Computed properties of NiTeBr (C2/m)

This crystal was built from RhTeBr (C2/m; itself a constructed crystal) by replacing Rh by Ni.

We optimised the atoms and lattice with plane-wave r2SCAN+D3(BJ) in VASP, keeping the symmetry.

Computing times, on virtual CPUs of a shared Intel Xeon server
Method | k-points | One run
r2SCAN+D3(BJ) (VASP) | 10×7×10 | not given
TPSS (VASP) | 10×7×10 | not given
rMS-RPBEl (VASP) | 10×7×10 | not given
HSE06+D3(BJ) (VASP) | 6×4×6 | not given
PBEsol+DMFT (w2dynamics) | 10×6×10 | 10 min on 8 CPUs
One run is the wall time to compute the 6-atom cell from scratch, at fixed geometry with those k-points, plus any analysis of its bands, orbitals and charges, which differs between methods. DMFT's k-points and times are for primitive cells, which can have fewer atoms, and one run covers its bands and all the iterations of its loop.

The properties listed below are for a state with no moment on Ni. The formation energy's elemental references include the Br2 molecule. The density of states is a broadened average over interpolated bands, and can be 20% or more from the value at the Fermi level itself.

The crystal is monoclinic (C2/m). Its primitive cell in fractional coordinates:
a, b, c = 3.596, 6.559, 6.715 Å; α, β, γ = 116.08°, 105.53°, 90°
Br 0.1306 0.4675 0.2613
Br 0.8694 0.5325 0.7387
Ni 0.2503 0.2477 0.5006
Ni 0.7497 0.7523 0.4994
Te 0.3688 0.0306 0.7376
Te 0.6312 0.9694 0.2624

Formation energy (eV/atom): r2SCAN+D3(BJ) gives −0.395
Volume per atom (Å³): r2SCAN+D3(BJ) gives 22.64
Density of states at E_F (states/eV per atom): r2SCAN+D3(BJ) gives 0.79

It has no band gap in r2SCAN+D3(BJ), and the states at the Fermi level are mainly Ni d and Te p. Dynamical mean-field theory (PBEsol+DMFT in w2dynamics; U = 8.9 eV and J = 0.93 eV on Ni d; a static U of 3 eV on Br p and 2 eV on Te p) describes the paramagnet at 600 K. Such results depend on U and J, and some true Mott insulators stay metals. The paramagnet is a Fermi liquid. It has a mass enhancement of 1.3 and no large unscreened d moment.